Relaxed point defects in HgCd4S5 (I-4)

Each is one defect in a periodic cell, named by the atoms that it adds and removes. Nearby atoms may have rearranged, and its site needn't be the most stable one. Unless it was free, the lattice is the bulk crystal's, which may come from another functional.

Hg in place of one S atom (Cd20Hg6S24, charge -4), loosely relaxed in r2SCAN+rVV10:
50
Lattice="0 9.2628 -5.8601 9.2628 0 -5.8601 -4.6314 -4.6314 -8.7902" pbc="T T T"
Cd 1.866 4.049 -17.886
S 3.621 3.062 -16.394
S 0.02 4.633 -16.2
S 5.632 6.409 -15.961
Cd 2.526 1.414 -14.758
Cd -1.164 2.957 -14.709
Hg 4.471 -4.584 -14.576
Hg 4.85 4.394 -14.559
Hg 4.655 0.101 -14.025
S 2.888 -3.209 -13.152
S 0.651 2.049 -13.228
S 2.884 5.444 -13.178
S -2.909 3.695 -13.067
S 6.427 3.327 -12.9
Cd 3.747 7.379 -11.833
Cd 4.261 -1.341 -11.682
Hg 0.09 0.054 -11.663
Cd 1.743 3.728 -11.69
Cd 7.346 5.382 -11.727
Cd 5.156 1.335 -11.559
Cd -1.861 5.507 -11.644
Cd -3.708 1.763 -11.541
S -3.595 -3.041 -10.434
S 1.997 -1.002 -10.302
S 5.62 6.619 -10.325
S -1.844 0.747 -10.159
S 3.553 2.83 -10.195
S 7.386 1.041 -10.111
S -0.082 4.532 -10.102
Cd 1.145 -2.877 -8.89
Hg 4.589 4.74 -8.869
Cd 6.541 -0.915 -8.756
Cd 2.733 0.886 -8.789
Cd 0.859 6.482 -8.776
Cd -2.57 -1.45 -8.654
Cd -1.027 2.625 -8.683
Cd 8.411 2.854 -8.613
S 6.456 3.891 -7.375
S 4.664 0.065 -7.316
S 0.925 1.806 -7.268
S 2.696 5.616 -7.286
S -0.591 -2.092 -7.218
S -0.965 7.324 -7.24
Cd 5.632 1.997 -5.946
Cd 1.829 3.714 -5.855
Hg -0.142 -0.012 -5.741
S 1.888 -1.066 -4.468
S 3.736 2.807 -4.476
S 0.007 4.635 -4.358
Cd 2.877 0.851 -3.152

Cd in place of one S atom (Cd21Hg5S24, charge +4), relaxed in r2SCAN+rVV10:
50
Lattice="0 9.2628 -5.8601 9.2628 0 -5.8601 -4.6314 -4.6314 -8.7902" pbc="T T T"
Cd 1.85 3.693 -17.762
S 3.722 2.891 -16.201
S 0.059 4.591 -16.198
S 5.695 6.488 -16.061
Cd 2.342 1.185 -15.152
Cd -1.111 2.844 -14.85
Hg -4.527 4.568 -14.625
Hg 4.74 4.602 -14.597
S 0.882 1.928 -13.252
S 2.864 5.652 -13.277
S 2.86 -3.675 -13.226
S 6.598 3.678 -13.215
S -2.703 3.657 -13.148
Hg -0.652 -0.047 -11.894
Cd -3.787 1.842 -11.79
Cd 1.859 3.987 -11.778
Cd 7.541 5.575 -11.804
Cd -1.843 5.526 -11.735
Cd 3.757 7.425 -11.718
Cd 2.402 0.891 -11.623
Cd 5.862 2.293 -11.351
Cd 3.537 -2.416 -11.247
S 5.631 6.412 -10.371
S -3.658 -2.805 -10.263
S 3.628 2.662 -10.319
S 0.015 4.644 -10.286
S 1.81 -0.974 -10.16
S 7.482 0.883 -10.217
S -1.954 1.058 -10.174
Cd -2.364 -1.119 -9.063
Cd -0.779 2.825 -8.793
Cd 8.476 2.763 -8.84
Cd 0.926 6.484 -8.845
Cd 0.816 -2.966 -8.684
Cd 6.561 -0.927 -8.739
Hg 4.68 4.828 -8.722
Cd 2.899 0.801 -8.516
S 0.973 1.824 -7.36
S 6.547 3.655 -7.438
S 2.741 5.493 -7.36
S -0.9 -1.849 -7.259
S -0.837 7.423 -7.347
S 4.801 -0.015 -7.229
Cd 5.688 1.903 -5.877
Cd 1.848 3.651 -5.895
Hg 0.103 0.035 -5.827
S 3.726 2.655 -4.505
S 1.916 -0.978 -4.412
S 0.05 4.606 -4.439
Cd 2.78 0.853 -2.956

Cd in place of one S atom (Cd21Hg5S24, charge -2), relaxed in r2SCAN+rVV10:
50
Lattice="0 9.2628 -5.8601 9.2628 0 -5.8601 -4.6314 -4.6314 -8.7902" pbc="T T T"
Cd 1.721 3.654 -17.742
S 3.497 2.67 -16.326
S -0.02 4.618 -16.137
Hg 5.695 3.905 -15.311
Cd 2.793 0.95 -14.67
Cd -0.91 2.795 -14.604
Hg -4.619 4.619 -14.632
S 2.731 -3.682 -13.187
S 4.657 0.038 -13.211
S 0.947 1.84 -13.174
S 2.815 5.541 -13.177
S -2.739 3.727 -13.124
Cd 4.999 4.208 -12.671
Cd 7.634 5.075 -12.023
Cd 3.708 -1.817 -11.777
Cd -3.669 1.815 -11.668
Cd 1.825 3.699 -11.692
Cd -1.858 5.672 -11.69
Cd 3.618 7.398 -11.656
Hg -0.103 0.044 -11.601
Cd 5.447 1.828 -11.555
S 5.616 6.384 -10.456
S 5.502 -2.687 -10.295
S 1.871 -0.944 -10.269
S 0.058 4.77 -10.287
S -3.675 -2.682 -10.192
S 7.348 0.932 -10.161
S -1.742 1.162 -10.097
S 3.501 2.692 -10.037
Hg 4.621 4.688 -8.853
Cd 1.007 -2.831 -8.841
Cd -2.692 -0.78 -8.812
Cd 8.351 2.795 -8.75
Cd 6.433 -0.978 -8.729
Cd 0.895 6.569 -8.731
Cd 2.597 0.832 -8.626
Cd -1.08 3.386 -8.382
S -0.866 -1.855 -7.398
S 4.562 -0.026 -7.274
S 0.778 1.919 -7.285
S 6.466 3.703 -7.325
S 2.768 5.601 -7.294
S -0.98 7.394 -7.244
Cd 5.554 1.847 -5.901
Cd 1.891 3.687 -5.861
Hg -0.072 0.011 -5.834
S 3.749 2.797 -4.398
S 1.839 -0.84 -4.328
S 0.108 4.596 -4.323
Cd 2.77 1.024 -2.884

Cd in place of one S atom (Cd21Hg5S24, charge -4), relaxed in r2SCAN+rVV10:
50
Lattice="0 9.2628 -5.8601 9.2628 0 -5.8601 -4.6314 -4.6314 -8.7902" pbc="T T T"
Cd 1.791 3.894 -17.687
S 3.633 2.887 -16.319
S -0.039 4.715 -16.157
S 5.751 6.234 -15.884
Cd 2.963 0.775 -15.031
Cd -1.006 2.971 -14.602
Hg 4.619 4.366 -14.459
Cd 5.621 -0.761 -14.204
S 0.822 1.812 -13.406
S 2.773 -3.545 -13.221
S 2.691 5.537 -13.199
S -2.849 3.773 -13.097
S 6.571 3.557 -12.986
Cd 3.717 0.6 -12.523
Cd 4.438 -1.956 -11.904
Cd 1.873 3.506 -11.862
Cd 3.696 7.387 -11.815
Cd -1.722 5.627 -11.742
Cd -3.615 1.861 -11.623
Cd 7.423 5.515 -11.646
Hg -0.035 0.166 -11.525
Cd 5.752 1.748 -11.325
S 2.075 -1.024 -10.447
S 0.047 4.492 -10.299
S 5.565 6.596 -10.303
S -3.58 -2.744 -10.187
S 3.701 2.982 -10.173
S 7.701 0.836 -10.054
S -2.059 0.742 -9.992
Cd 2.807 0.908 -8.98
Cd 0.932 -2.64 -8.881
Cd 0.842 6.421 -8.869
Cd 6.467 -0.967 -8.764
Cd -0.981 2.688 -8.8
Cd 8.451 2.804 -8.652
Hg 4.354 4.942 -8.737
S 6.324 3.659 -7.586
S -1.022 -1.833 -7.493
S 4.61 0.034 -7.359
S 0.99 1.836 -7.403
S -0.939 7.336 -7.307
S 2.555 5.718 -7.146
Hg 0.039 -0.126 -6.01
Hg 9.2 0.029 -5.92
Cd 5.544 1.945 -5.907
Cd 1.832 3.656 -5.848
S 1.893 -0.996 -4.402
S 3.708 2.812 -4.409
S 0.041 4.64 -4.326
Cd 2.741 0.959 -2.999
